Relaxed structures from a DFT study of Ti on Rh's site at the antiphase boundary on (110) in RhAl (Pm-3m)

They can include metastable forms and reference structures, such as a clean host or a free molecule. Learned potentials proposed many of the starting structures, and made any amorphous part.

A guest at one site (Al66Rh65Ti), relaxed in r2SCAN:
132
Lattice="0 8.4251 0 -8.9361 0 0 -1.4894 0.828 23.3657" pbc="T T T"
Rh -8.933 1.671 0.919
Rh -5.955 1.671 0.919
Rh -2.976 1.672 0.92
Al -7.444 3.778 0.921
Al -4.466 3.778 0.92
Al -1.486 3.778 0.92
Rh -8.933 5.885 0.921
Rh -5.955 5.885 0.921
Rh -2.976 5.884 0.918
Al -7.444 7.99 0.923
Al -4.465 7.99 0.923
Al -1.486 7.99 0.923
Al -7.444 1.675 3.031
Al -4.467 1.674 3.03
Al -1.486 1.674 3.03
Rh -8.934 3.783 3.018
Rh -5.955 3.783 3.017
Rh -2.976 3.784 3.015
Al -7.444 5.888 3.032
Al -4.466 5.889 3.03
Al -1.488 5.889 3.03
Rh -8.933 7.994 3.022
Rh -5.956 7.995 3.022
Rh -2.976 7.994 3.018
Rh -8.936 1.681 5.115
Rh -5.955 1.682 5.116
Rh -2.977 1.674 5.11
Al -7.445 3.782 5.135
Al -4.458 3.783 5.129
Al -1.497 3.783 5.129
Rh -8.935 5.89 5.121
Rh -5.956 5.89 5.12
Rh -2.977 5.895 5.118
Al -7.445 8.001 5.144
Al -4.469 7.997 5.141
Al -1.485 7.997 5.141
Rh -8.95 3.765 7.191
Rh -5.942 3.766 7.192
Rh -2.979 3.771 7.199
Rh -8.937 8.015 7.21
Rh -5.955 8.014 7.211
Rh -2.978 7.995 7.206
Al -7.444 1.672 7.271
Al -4.458 1.672 7.268
Al -1.496 1.673 7.268
Al -7.445 5.902 7.255
Al -4.459 5.886 7.263
Al -1.495 5.886 7.262
Al -7.447 3.859 9.236
Rh -2.976 1.605 9.313
Rh -2.975 5.782 9.306
Rh -8.949 5.857 9.28
Rh -5.942 5.855 9.283
Rh -8.898 1.648 9.385
Rh -5.989 1.645 9.386
Al -4.476 3.73 9.394
Al -1.479 3.731 9.393
Al -4.438 7.925 9.375
Al -1.517 7.926 9.375
Al -7.446 7.952 9.405
Ti -7.446 2.372 11.432
Al -2.974 0.461 11.613
Al -2.973 4.592 11.612
Al -8.93 4.711 11.596
Al -5.954 4.71 11.598
Al -9.063 8.713 11.641
Al -5.822 8.715 11.642
Rh -4.567 2.559 11.701
Rh -1.382 2.558 11.703
Rh -4.422 6.739 11.704
Rh -1.529 6.739 11.705
Rh -7.442 6.78 11.695
Al -2.975 2.491 13.706
Al -8.929 6.698 13.732
Al -5.956 6.697 13.732
Rh -7.442 8.858 13.74
Al -8.949 2.497 13.783
Al -5.936 2.497 13.781
Rh -7.442 4.561 13.76
Rh -4.46 4.586 13.79
Rh -1.486 4.586 13.791
Al -2.975 6.695 13.753
Rh -4.451 8.81 13.808
Rh -1.496 8.811 13.808
Rh -7.442 2.482 15.884
Rh -4.457 2.483 15.892
Rh -1.49 2.483 15.894
Al -8.927 4.593 15.851
Al -5.957 4.592 15.851
Al -2.974 4.589 15.856
Rh -7.442 6.703 15.867
Rh -4.469 6.693 15.877
Rh -1.48 6.694 15.878
Al -8.925 8.803 15.853
Al -5.96 8.803 15.853
Al -2.975 8.803 15.872
Al -8.933 2.487 17.97
Al -5.952 2.487 17.969
Al -2.975 2.487 17.977
Rh -7.443 4.593 17.973
Rh -4.465 4.594 17.978
Rh -1.485 4.595 17.978
Al -8.93 6.699 17.966
Al -5.956 6.7 17.966
Al -2.975 6.698 17.967
Rh -7.443 8.806 17.978
Rh -4.465 8.802 17.979
Rh -1.484 8.802 17.98
Rh -7.443 2.491 20.08
Rh -4.465 2.49 20.079
Rh -1.485 2.49 20.079
Al -8.933 4.597 20.074
Al -5.954 4.597 20.074
Al -2.975 4.597 20.075
Rh -7.444 6.702 20.077
Rh -4.465 6.703 20.079
Rh -1.486 6.702 20.078
Al -8.932 8.809 20.076
Al -5.955 8.809 20.076
Al -2.976 8.808 20.076
Al -8.933 2.495 22.183
Al -5.955 2.495 22.183
Al -2.976 2.495 22.182
Rh -7.444 4.602 22.182
Rh -4.465 4.601 22.181
Rh -1.486 4.601 22.181
Al -8.933 6.707 22.182
Al -5.955 6.707 22.182
Al -2.976 6.707 22.181
Rh -7.444 8.813 22.182
Rh -4.465 8.814 22.182
Rh -1.486 8.813 22.182

A guest at one site (Al66Rh65Ti), relaxed in r2SCAN:
132
Lattice="0 8.4251 0 -8.9361 0 0 -1.4894 0.828 23.3657" pbc="T T T"
Rh -8.933 1.666 0.919
Rh -5.955 1.666 0.919
Rh -2.976 1.666 0.919
Al -7.444 3.772 0.924
Al -4.465 3.772 0.924
Al -1.486 3.772 0.924
Rh -8.933 5.879 0.92
Rh -5.954 5.879 0.92
Rh -2.976 5.879 0.921
Al -7.444 7.984 0.923
Al -4.465 7.985 0.924
Al -1.487 7.984 0.923
Al -7.444 1.667 3.029
Al -4.466 1.667 3.027
Al -1.486 1.667 3.027
Rh -8.933 3.774 3.016
Rh -5.954 3.774 3.016
Rh -2.976 3.773 3.016
Al -7.444 5.878 3.031
Al -4.466 5.878 3.031
Al -1.486 5.878 3.031
Rh -8.934 7.985 3.015
Rh -5.955 7.985 3.015
Rh -2.976 7.986 3.016
Rh -8.935 1.667 5.107
Rh -5.954 1.666 5.107
Rh -2.977 1.667 5.108
Al -7.445 3.773 5.137
Al -4.466 3.773 5.137
Al -1.487 3.773 5.137
Rh -8.933 5.878 5.112
Rh -5.956 5.878 5.112
Rh -2.977 5.878 5.11
Al -7.444 7.982 5.133
Al -4.468 7.982 5.132
Al -1.485 7.982 5.133
Al -7.444 1.657 7.24
Rh -8.934 3.767 7.193
Rh -5.956 3.767 7.193
Rh -2.976 3.767 7.195
Rh -8.934 7.973 7.189
Rh -5.955 7.972 7.189
Rh -2.977 7.972 7.185
Al -4.457 1.658 7.253
Al -1.495 1.658 7.252
Al -7.444 5.869 7.274
Al -4.469 5.866 7.266
Al -1.482 5.866 7.267
Rh -8.935 1.605 9.258
Rh -5.951 1.604 9.258
Rh -2.975 1.585 9.297
Rh -8.931 5.81 9.317
Rh -5.954 5.809 9.318
Rh -2.974 5.798 9.3
Al -4.449 7.914 9.344
Al -1.505 7.913 9.343
Al -7.445 3.712 9.379
Al -4.466 3.711 9.378
Al -1.487 3.712 9.378
Al -7.444 7.922 9.374
Al -9.046 0.495 11.458
Al -5.842 0.496 11.463
Al -2.974 0.46 11.621
Al -8.92 4.669 11.605
Al -5.963 4.669 11.606
Al -2.975 4.689 11.599
Rh -7.445 2.517 11.745
Rh -4.448 2.601 11.687
Rh -1.503 2.603 11.687
Rh -4.477 6.802 11.689
Rh -1.474 6.801 11.688
Rh -7.443 6.898 11.823
Ti -7.449 8.753 13.625
Al -2.975 2.462 13.731
Al -8.982 2.571 13.736
Al -5.905 2.567 13.735
Al -2.975 6.747 13.722
Rh -7.442 4.617 13.79
Rh -4.432 4.599 13.806
Rh -1.518 4.599 13.806
Al -9.03 6.608 13.776
Al -5.857 6.612 13.777
Rh -4.518 8.819 13.805
Rh -1.425 8.819 13.804
Al -2.976 8.812 15.846
Rh -7.443 2.465 15.853
Rh -4.458 2.49 15.892
Rh -1.491 2.49 15.893
Al -8.925 4.595 15.872
Al -5.961 4.595 15.871
Al -2.975 4.594 15.88
Rh -7.443 6.731 15.863
Rh -4.45 6.7 15.903
Rh -1.5 6.701 15.903
Al -8.956 8.812 15.91
Al -5.931 8.812 15.906
Al -8.928 2.492 17.969
Al -5.959 2.492 17.968
Al -2.976 2.49 17.977
Rh -7.444 4.597 17.985
Rh -4.468 4.594 17.987
Rh -1.483 4.595 17.988
Al -8.928 6.701 17.971
Al -5.959 6.701 17.971
Al -2.976 6.701 17.987
Rh -7.443 8.809 17.99
Rh -4.459 8.808 17.995
Rh -1.492 8.808 17.996
Rh -7.444 2.491 20.082
Rh -4.465 2.492 20.084
Rh -1.486 2.492 20.084
Al -8.932 4.597 20.083
Al -5.956 4.597 20.083
Al -2.976 4.596 20.083
Rh -7.444 6.704 20.084
Rh -4.466 6.702 20.086
Rh -1.486 6.701 20.086
Al -8.933 8.81 20.083
Al -5.954 8.81 20.083
Al -2.976 8.81 20.09
Al -8.933 2.492 22.185
Al -5.955 2.493 22.185
Al -2.976 2.493 22.185
Rh -7.444 4.598 22.186
Rh -4.466 4.599 22.186
Rh -1.486 4.599 22.186
Al -8.933 6.705 22.186
Al -5.955 6.705 22.186
Al -2.976 6.704 22.186
Rh -7.444 8.812 22.185
Rh -4.466 8.811 22.186
Rh -1.486 8.811 22.186

A guest at one site (Al66Rh65Ti, net moment 1.4 μB), relaxed in r2SCAN:
132
Lattice="0 8.4251 0 -8.9361 0 0 -1.4894 0.828 23.3657" pbc="T T T"
Rh -8.933 1.663 0.925
Rh -5.954 1.663 0.925
Rh -2.976 1.663 0.925
Al -7.444 3.769 0.927
Al -4.465 3.769 0.927
Al -1.486 3.769 0.927
Rh -8.934 5.875 0.924
Rh -5.954 5.875 0.926
Rh -2.976 5.876 0.924
Al -7.443 7.981 0.928
Al -4.465 7.981 0.928
Al -1.486 7.981 0.928
Al -7.444 1.664 3.035
Al -4.465 1.664 3.035
Al -1.487 1.664 3.034
Rh -8.933 3.771 3.019
Rh -5.955 3.771 3.02
Rh -2.976 3.771 3.019
Al -7.444 5.877 3.035
Al -4.466 5.876 3.034
Al -1.486 5.876 3.035
Rh -8.933 7.984 3.019
Rh -5.955 7.984 3.02
Rh -2.976 7.984 3.02
Rh -8.934 1.664 5.112
Rh -5.956 1.664 5.112
Rh -2.977 1.665 5.112
Al -7.445 3.769 5.141
Al -4.466 3.769 5.14
Al -1.487 3.769 5.14
Rh -8.934 5.877 5.113
Rh -5.956 5.877 5.113
Rh -2.977 5.876 5.111
Al -7.445 7.981 5.141
Al -4.466 7.981 5.141
Al -1.487 7.981 5.141
Rh -8.934 3.76 7.194
Rh -5.956 3.76 7.194
Rh -2.977 3.762 7.193
Rh -8.934 7.973 7.195
Rh -5.956 7.973 7.195
Rh -2.977 7.973 7.191
Al -7.444 1.652 7.265
Al -4.466 1.653 7.264
Al -1.486 1.653 7.264
Al -7.444 5.866 7.267
Al -4.464 5.867 7.263
Al -1.487 5.867 7.263
Rh -8.93 1.581 9.294
Rh -5.956 1.581 9.294
Rh -2.975 1.578 9.289
Rh -8.937 5.794 9.295
Rh -5.949 5.794 9.294
Rh -2.976 5.8 9.294
Al -7.444 3.708 9.375
Al -4.464 3.707 9.369
Al -1.491 3.707 9.369
Al -7.445 7.915 9.378
Al -4.468 7.919 9.379
Al -1.486 7.919 9.379
Al -8.925 0.466 11.603
Al -5.962 0.466 11.603
Al -2.976 0.461 11.598
Al -8.931 4.684 11.599
Al -5.956 4.684 11.599
Al -2.976 4.691 11.592
Rh -7.445 2.594 11.66
Rh -4.442 2.591 11.657
Rh -1.514 2.592 11.655
Rh -7.446 6.799 11.681
Rh -4.471 6.807 11.683
Rh -1.482 6.808 11.683
Al -8.993 2.533 13.631
Al -5.898 2.533 13.636
Al -2.976 2.517 13.734
Al -8.922 6.733 13.713
Al -5.966 6.734 13.712
Al -2.976 6.735 13.712
Rh -7.443 4.614 13.801
Rh -4.452 4.632 13.778
Rh -1.499 4.632 13.778
Rh -4.46 8.832 13.789
Rh -1.491 8.831 13.789
Rh -7.444 8.871 13.833
Ti -7.444 2.473 15.827
Al -8.97 4.657 15.845
Al -5.915 4.658 15.845
Rh -4.496 2.496 15.884
Rh -1.453 2.496 15.883
Al -2.975 4.572 15.851
Rh -7.443 6.711 15.879
Rh -4.444 6.705 15.884
Rh -1.506 6.704 15.884
Al -8.987 8.748 15.873
Al -5.901 8.75 15.874
Al -2.975 8.845 15.856
Al -8.968 2.482 18.025
Al -5.915 2.482 18.03
Al -2.975 2.489 17.953
Rh -7.443 4.574 17.965
Rh -4.458 4.597 17.988
Rh -1.491 4.596 17.988
Al -8.922 6.698 17.979
Al -5.964 6.698 17.979
Al -2.975 6.698 17.977
Rh -7.443 8.815 17.983
Rh -4.453 8.8 17.997
Rh -1.496 8.8 17.997
Rh -7.443 2.487 20.098
Rh -4.455 2.487 20.099
Rh -1.493 2.487 20.099
Al -8.927 4.596 20.078
Al -5.959 4.596 20.078
Al -2.975 4.596 20.081
Rh -7.443 6.697 20.098
Rh -4.466 6.697 20.088
Rh -1.484 6.698 20.088
Al -8.928 8.802 20.082
Al -5.958 8.802 20.083
Al -2.975 8.803 20.088
Al -8.932 2.489 22.192
Al -5.954 2.489 22.191
Al -2.975 2.489 22.199
Rh -7.443 4.594 22.191
Rh -4.464 4.596 22.189
Rh -1.486 4.596 22.189
Al -8.932 6.7 22.192
Al -5.954 6.7 22.192
Al -2.975 6.7 22.188
Rh -7.443 8.807 22.192
Rh -4.465 8.806 22.19
Rh -1.486 8.806 22.19

A guest at one site (Al66Rh65Ti, net moment 2.2 μB), relaxed in r2SCAN:
132
Lattice="0 8.4251 0 -8.9361 0 0 -1.4894 0.828 23.3657" pbc="T T T"
Rh -8.94 1.666 0.936
Rh -5.954 1.667 0.939
Rh -2.967 1.666 0.937
Al -7.438 3.776 0.928
Al -4.47 3.776 0.929
Al -1.486 3.775 0.93
Rh -8.932 5.879 0.93
Rh -5.954 5.879 0.949
Rh -2.976 5.879 0.93
Al -7.438 7.981 0.929
Al -4.47 7.981 0.929
Al -1.486 7.981 0.93
Al -7.443 1.665 3.042
Al -4.466 1.665 3.042
Al -1.486 1.665 3.048
Rh -8.934 3.772 3.026
Rh -5.955 3.771 3.03
Rh -2.975 3.772 3.026
Al -7.444 5.877 3.044
Al -4.465 5.877 3.044
Al -1.486 5.877 3.039
Rh -8.933 7.984 3.026
Rh -5.955 7.986 3.03
Rh -2.975 7.984 3.026
Rh -8.934 1.663 5.121
Rh -5.955 1.663 5.122
Rh -2.977 1.663 5.121
Al -7.444 3.767 5.148
Al -4.466 3.767 5.148
Al -1.487 3.767 5.148
Rh -8.935 5.875 5.12
Rh -5.955 5.875 5.122
Rh -2.976 5.875 5.12
Al -7.444 7.98 5.148
Al -4.466 7.98 5.148
Al -1.487 7.98 5.148
Rh -8.934 3.757 7.202
Rh -5.955 3.757 7.203
Rh -2.977 3.757 7.201
Rh -8.934 7.969 7.202
Rh -5.955 7.969 7.203
Rh -2.977 7.969 7.202
Al -7.444 1.65 7.274
Al -4.465 1.65 7.273
Al -1.487 1.65 7.272
Al -7.444 5.862 7.273
Al -4.466 5.862 7.273
Al -1.486 5.862 7.273
Rh -8.935 1.576 9.301
Rh -5.952 1.576 9.302
Rh -2.974 1.575 9.302
Rh -8.932 5.789 9.302
Rh -5.954 5.789 9.302
Rh -2.975 5.788 9.302
Al -7.444 3.698 9.385
Al -4.466 3.699 9.385
Al -1.487 3.699 9.384
Al -7.445 7.912 9.385
Al -4.466 7.911 9.386
Al -1.487 7.91 9.386
Al -8.932 0.461 11.603
Al -5.954 0.461 11.603
Al -2.975 0.461 11.603
Al -8.931 4.674 11.603
Al -5.955 4.674 11.603
Al -2.976 4.674 11.604
Rh -7.445 2.582 11.682
Rh -4.468 2.584 11.684
Rh -1.487 2.585 11.683
Rh -7.445 6.797 11.682
Rh -4.464 6.797 11.686
Rh -1.488 6.796 11.686
Al -8.932 2.511 13.714
Al -5.956 2.51 13.714
Al -2.976 2.511 13.708
Al -8.932 6.723 13.713
Al -5.956 6.723 13.713
Al -2.976 6.723 13.718
Rh -7.443 4.613 13.78
Rh -4.465 4.616 13.786
Rh -1.486 4.616 13.786
Rh -7.443 8.831 13.781
Rh -4.464 8.828 13.786
Rh -1.486 8.828 13.786
Al -8.927 4.609 15.844
Al -5.96 4.609 15.844
Al -2.976 4.608 15.844
Rh -7.443 6.71 15.849
Al -8.927 8.814 15.844
Al -5.96 8.814 15.845
Al -2.976 8.815 15.844
Rh -7.443 2.497 15.858
Rh -4.457 2.497 15.862
Rh -1.495 2.497 15.86
Rh -4.465 6.71 15.868
Rh -1.486 6.71 15.868
Al -8.967 2.495 17.904
Al -5.923 2.495 17.909
Al -8.921 6.708 17.945
Al -5.966 6.708 17.945
Al -2.976 2.495 17.972
Rh -7.444 4.601 17.967
Rh -4.458 4.608 17.964
Rh -1.494 4.608 17.964
Al -2.976 6.708 17.952
Rh -7.444 8.813 17.969
Rh -4.458 8.806 17.964
Rh -1.493 8.806 17.964
Ti -7.443 2.494 20.075
Rh -4.477 2.493 20.077
Rh -1.474 2.493 20.075
Al -8.965 4.648 20.072
Al -5.922 4.648 20.073
Al -2.975 4.576 20.072
Rh -7.444 6.706 20.076
Rh -4.45 6.706 20.077
Rh -1.5 6.706 20.076
Al -8.964 8.765 20.073
Al -5.922 8.764 20.074
Al -2.975 8.837 20.072
Al -8.964 2.493 22.233
Al -5.919 2.493 22.238
Al -2.975 2.494 22.168
Rh -7.444 4.603 22.19
Rh -4.457 4.607 22.193
Rh -1.493 4.607 22.193
Al -8.922 6.706 22.196
Al -5.965 6.706 22.196
Al -2.975 6.706 22.19
Rh -7.443 8.81 22.192
Rh -4.457 8.805 22.194
Rh -1.493 8.806 22.193

A guest at one site (Al66Rh65Ti, net moment 2.3 μB), relaxed in r2SCAN:
132
Lattice="0 8.4251 0 -8.9361 0 0 -1.4894 0.828 23.3657" pbc="T T T"
Rh -8.94 1.674 0.931
Rh -5.954 1.669 0.929
Rh -2.968 1.674 0.932
Al -7.432 3.773 0.939
Al -4.476 3.773 0.939
Al -1.486 3.772 0.932
Rh -8.94 5.872 0.931
Rh -5.954 5.877 0.929
Rh -2.968 5.872 0.931
Al -1.486 7.985 0.911
Al -7.474 7.985 0.974
Al -4.431 7.985 0.979
Al -7.438 1.669 3.039
Al -4.471 1.669 3.039
Al -1.486 1.668 3.04
Rh -8.932 3.772 3.029
Rh -5.954 3.772 3.049
Rh -2.976 3.772 3.03
Al -7.438 5.874 3.039
Al -4.471 5.874 3.04
Al -1.486 5.875 3.04
Rh -8.94 7.985 3.035
Rh -5.955 7.985 3.039
Rh -2.967 7.985 3.036
Rh -8.934 1.663 5.123
Rh -5.955 1.661 5.128
Rh -2.976 1.663 5.123
Al -1.487 3.768 5.15
Rh -8.934 5.875 5.123
Rh -5.955 5.878 5.128
Rh -2.976 5.875 5.123
Al -7.444 3.768 5.154
Al -4.466 3.768 5.154
Al -7.443 7.98 5.153
Al -4.466 7.98 5.153
Al -1.486 7.98 5.158
Rh -8.934 3.757 7.205
Rh -5.955 3.757 7.208
Rh -2.976 3.757 7.206
Rh -8.933 7.97 7.206
Rh -5.955 7.97 7.208
Rh -2.976 7.969 7.206
Al -7.443 1.65 7.276
Al -4.466 1.65 7.276
Al -1.486 1.65 7.275
Al -7.443 5.863 7.276
Al -4.465 5.863 7.276
Al -1.486 5.862 7.275
Rh -8.932 1.576 9.305
Rh -5.953 1.577 9.307
Rh -2.975 1.576 9.305
Rh -8.933 5.788 9.305
Rh -5.953 5.788 9.307
Rh -2.974 5.788 9.306
Al -7.445 3.699 9.388
Al -4.466 3.698 9.389
Al -1.487 3.698 9.389
Al -7.444 7.911 9.39
Al -4.466 7.911 9.39
Al -1.487 7.911 9.389
Al -8.932 0.461 11.605
Al -5.954 0.461 11.605
Al -2.975 0.461 11.606
Al -8.932 4.674 11.605
Al -5.953 4.673 11.606
Al -2.975 4.674 11.606
Rh -7.446 2.584 11.688
Rh -4.465 2.584 11.689
Rh -1.488 2.584 11.689
Rh -7.445 6.796 11.688
Rh -4.466 6.796 11.689
Rh -1.487 6.797 11.689
Al -8.933 2.51 13.719
Al -5.955 2.51 13.718
Al -2.976 2.51 13.719
Al -8.933 6.723 13.719
Al -5.955 6.723 13.718
Al -2.976 6.722 13.719
Rh -7.443 4.616 13.787
Rh -4.464 4.616 13.789
Rh -1.486 4.615 13.789
Rh -7.444 8.828 13.786
Rh -4.465 8.828 13.788
Rh -1.486 8.828 13.788
Al -8.933 4.605 15.841
Al -5.954 4.605 15.84
Al -2.976 4.605 15.845
Al -8.932 8.818 15.842
Al -5.955 8.817 15.842
Al -2.976 8.818 15.837
Rh -7.443 2.495 15.867
Rh -4.464 2.497 15.872
Rh -1.486 2.497 15.872
Rh -7.443 6.711 15.867
Rh -4.464 6.709 15.872
Rh -1.486 6.709 15.871
Rh -7.444 4.6 17.946
Al -8.927 2.499 17.955
Al -5.96 2.499 17.955
Al -2.976 2.498 17.954
Rh -4.466 4.6 17.965
Rh -1.486 4.6 17.965
Al -8.928 6.703 17.955
Al -5.96 6.703 17.955
Al -2.976 6.704 17.954
Rh -7.444 8.812 17.956
Rh -4.458 8.813 17.959
Rh -1.495 8.813 17.958
Al -8.967 8.812 20.015
Al -5.924 8.812 20.02
Rh -7.444 2.495 20.065
Rh -4.458 2.5 20.064
Rh -1.494 2.501 20.063
Al -8.922 4.6 20.056
Al -5.966 4.6 20.056
Al -2.976 4.6 20.062
Rh -7.444 6.703 20.066
Rh -4.458 6.699 20.063
Rh -1.494 6.698 20.063
Al -2.976 8.812 20.084
Al -8.964 2.541 22.18
Al -5.923 2.541 22.181
Al -2.976 2.47 22.18
Rh -7.444 4.6 22.18
Rh -4.451 4.6 22.18
Rh -1.5 4.6 22.18
Al -8.964 6.659 22.179
Al -5.923 6.659 22.181
Al -2.976 6.731 22.18
Ti -7.444 8.813 22.18
Rh -4.476 8.813 22.181
Rh -1.475 8.813 22.18
